Relaxed structures: P63/mmc Mg(0001) on P-3m1 La2O2Se(0001)

12 cells of Mg(0001) on 7 of La2O2Se(0001), with [01-10] along [5-4-10]; the film is strained by −1.0% and −1.0% in the plane and +0.6% along its normal. The learned potential PET-MAD placed the film on the substrate, for up to three pairs of terminations. DFT then relaxed up to 6 Å on each side of the interface, with the rest of the substrate held and the rest of the film rigid, and the same atoms of each slab alone.

The interface (La42Mg60O42Se21), relaxed in r2SCAN+rVV10:
165
Lattice="-2.037 10.5846 0 -8.148 -7.0564 0 0 0 46.08" pbc="T T F"
O -8.15 -4.706 6.74
O -6.113 -1.178 6.74
O -2.039 -1.178 6.74
O -8.15 2.351 6.74
O -4.076 2.351 6.74
O -6.113 5.879 6.74
O -2.039 5.879 6.74
La -8.151 -2.352 7.284
La -4.077 -2.352 7.284
La -6.114 1.176 7.284
La -2.04 1.176 7.284
La -8.151 4.704 7.284
La -4.077 4.704 7.284
La -2.04 8.232 7.284
Se -6.112 -3.525 9.364
Se -8.149 0.003 9.364
Se -4.075 0.003 9.364
Se -0.001 0.003 9.364
Se -6.112 3.531 9.364
Se -2.038 3.531 9.364
Se -4.075 7.059 9.364
La -8.148 -4.704 11.438
La -6.111 -1.176 11.438
La -2.037 -1.176 11.438
La -8.148 2.352 11.438
La -4.074 2.352 11.438
La -6.111 5.88 11.438
La -2.037 5.88 11.438
O -8.148 -2.352 12.068
O -4.074 -2.352 12.068
O -6.111 1.176 12.068
O -2.037 1.176 12.068
O -8.148 4.704 12.068
O -4.074 4.704 12.068
O -2.037 8.232 12.068
O -8.148 -4.704 13.838
O -6.111 -1.176 13.838
O -2.037 -1.176 13.838
O -8.148 2.352 13.838
O -4.074 2.352 13.838
O -6.111 5.88 13.838
O -2.037 5.88 13.838
La -8.148 -2.352 14.468
La -4.074 -2.352 14.468
La -6.111 1.176 14.468
La -2.037 1.176 14.468
La -8.148 4.704 14.468
La -4.074 4.704 14.468
La -2.037 8.232 14.468
Se -6.111 -3.528 16.529
Se -8.148 0 16.529
Se -4.074 0 16.529
Se 0 0 16.529
Se -6.111 3.528 16.529
Se -2.037 3.528 16.529
Se -4.074 7.056 16.529
La -8.148 -4.704 18.59
La -6.111 -1.176 18.59
La -2.037 -1.176 18.59
La -8.148 2.352 18.59
La -4.074 2.352 18.59
La -6.111 5.88 18.59
La -2.037 5.88 18.59
O -8.148 -2.352 19.221
O -4.074 -2.352 19.221
O -6.111 1.176 19.221
O -2.037 1.176 19.221
O -8.148 4.704 19.221
O -4.074 4.704 19.221
O -2.037 8.232 19.221
O -8.148 -4.704 20.991
O -6.111 -1.176 20.991
O -2.037 -1.176 20.991
O -8.148 2.352 20.991
O -4.074 2.352 20.991
O -6.111 5.88 20.991
O -2.037 5.88 20.991
La -8.148 -2.352 21.611
La -4.07 -2.348 21.616
La -6.105 1.184 21.626
La -2.034 1.169 21.616
La -8.143 4.696 21.626
La -4.083 4.705 21.626
La -2.043 8.233 21.616
Se -6.053 -3.536 23.626
Se -8.168 0.054 23.627
Se -2.073 3.481 23.625
Se -4.036 0.006 23.708
Se -4.099 7.084 23.706
Se -2.049 10.547 23.709
Se -6.111 3.527 23.767
La -8.103 -4.668 25.585
La -6.165 -1.16 25.588
La -2.024 5.82 25.583
La -4.082 2.265 25.845
La -8.215 2.397 25.847
La -6.034 5.912 25.844
La -2.037 -1.179 25.94
O -8.148 -2.355 26.201
O -4.184 -2.28 26.369
O -6.374 1.098 26.384
O -1.913 1.236 26.375
O -3.86 4.508 26.394
O -8.078 4.982 26.385
O -2.056 8.093 26.368
Mg -8.146 -2.35 28.295
Mg -6.159 -4.948 28.423
Mg -4.761 -1.995 28.405
Mg -6.902 0.677 28.422
Mg -1.372 1.594 28.407
Mg -3.243 4.26 28.425
Mg -1.975 7.45 28.4
Mg -6.115 3.539 29.218
Mg -4.139 1.076 29.278
Mg -9.207 3.046 29.275
Mg -4.971 6.447 29.291
Mg -2.019 -1.195 29.434
Mg -7.816 -4.125 31.285
Mg -6.783 -1.184 31.289
Mg -1.708 5.301 31.287
Mg -4.787 -3.514 31.595
Mg -8.839 1.129 31.575
Mg -2.693 2.378 31.577
Mg -5.831 1.747 31.681
Mg -7.806 4.175 31.691
Mg -4.713 4.673 31.706
Mg -3.781 -0.627 31.759
Mg -0.696 0.047 31.766
Mg -3.696 7.614 31.787
Mg -6.112 -4.709 34.239
Mg -8.149 -2.357 34.239
Mg -5.094 -1.769 34.239
Mg -2.038 -1.181 34.239
Mg -7.131 0.583 34.239
Mg -4.075 1.171 34.239
Mg -1.02 1.759 34.239
Mg -9.168 2.935 34.239
Mg -6.112 3.523 34.239
Mg -3.057 4.111 34.239
Mg -5.094 6.463 34.239
Mg -2.038 7.052 34.239
Mg -7.809 -4.123 36.847
Mg -4.754 -3.535 36.847
Mg -6.791 -1.183 36.847
Mg -3.735 -0.595 36.847
Mg -0.68 -0.007 36.847
Mg -8.828 1.169 36.847
Mg -5.772 1.757 36.847
Mg -2.717 2.345 36.847
Mg -7.809 4.11 36.847
Mg -4.754 4.698 36.847
Mg -1.698 5.286 36.847
Mg -3.736 7.638 36.847
Mg -6.113 -4.71 39.476
Mg -8.15 -2.358 39.476
Mg -5.094 -1.769 39.476
Mg -2.039 -1.181 39.476
Mg -7.131 0.583 39.476
Mg -4.076 1.171 39.476
Mg -1.02 1.759 39.476
Mg -9.168 2.935 39.476
Mg -6.113 3.523 39.476
Mg -3.057 4.111 39.476
Mg -5.094 6.463 39.476
Mg -2.039 7.051 39.476

The strained slab of P63/mmc Mg(0001) alone (Mg60), relaxed in r2SCAN+rVV10:
60
Lattice="-2.037 10.5846 0 -8.148 -7.0564 0 0 0 24" pbc="T T F"
Mg -6.106 -4.716 6.765
Mg -8.145 -2.364 6.768
Mg -5.09 -1.776 6.767
Mg -2.034 -1.188 6.772
Mg -7.127 0.577 6.767
Mg -4.07 1.164 6.767
Mg -1.014 1.752 6.768
Mg -9.164 2.927 6.768
Mg -6.108 3.516 6.764
Mg -3.052 4.102 6.767
Mg -5.088 6.455 6.767
Mg -2.033 7.044 6.768
Mg -7.803 -4.128 9.395
Mg -4.748 -3.538 9.397
Mg -6.785 -1.187 9.395
Mg -3.73 -0.599 9.396
Mg -0.674 -0.011 9.396
Mg -8.823 1.165 9.397
Mg -5.767 1.753 9.394
Mg -2.711 2.34 9.397
Mg -7.804 4.106 9.394
Mg -4.748 4.693 9.395
Mg -1.693 5.281 9.395
Mg -3.729 7.633 9.396
Mg -6.106 -4.717 11.999
Mg -8.143 -2.365 11.999
Mg -5.088 -1.777 11.999
Mg -2.032 -1.189 11.999
Mg -7.125 0.575 11.999
Mg -4.069 1.163 11.999
Mg -1.014 1.751 11.999
Mg -9.162 2.927 11.999
Mg -6.106 3.515 11.999
Mg -3.051 4.103 11.999
Mg -5.088 6.455 11.999
Mg -2.032 7.044 11.999
Mg -7.803 -4.131 14.608
Mg -4.748 -3.543 14.608
Mg -6.785 -1.191 14.608
Mg -3.729 -0.603 14.608
Mg -0.674 -0.015 14.608
Mg -8.822 1.161 14.608
Mg -5.766 1.749 14.608
Mg -2.711 2.337 14.608
Mg -7.803 4.102 14.608
Mg -4.748 4.69 14.608
Mg -1.692 5.278 14.608
Mg -3.729 7.63 14.608
Mg -6.107 -4.718 17.236
Mg -8.143 -2.365 17.236
Mg -5.088 -1.778 17.236
Mg -2.033 -1.189 17.236
Mg -7.125 0.575 17.236
Mg -4.069 1.163 17.236
Mg -1.014 1.751 17.236
Mg -9.162 2.927 17.236
Mg -6.107 3.515 17.236
Mg -3.051 4.103 17.236
Mg -5.088 6.455 17.236
Mg -2.033 7.043 17.236
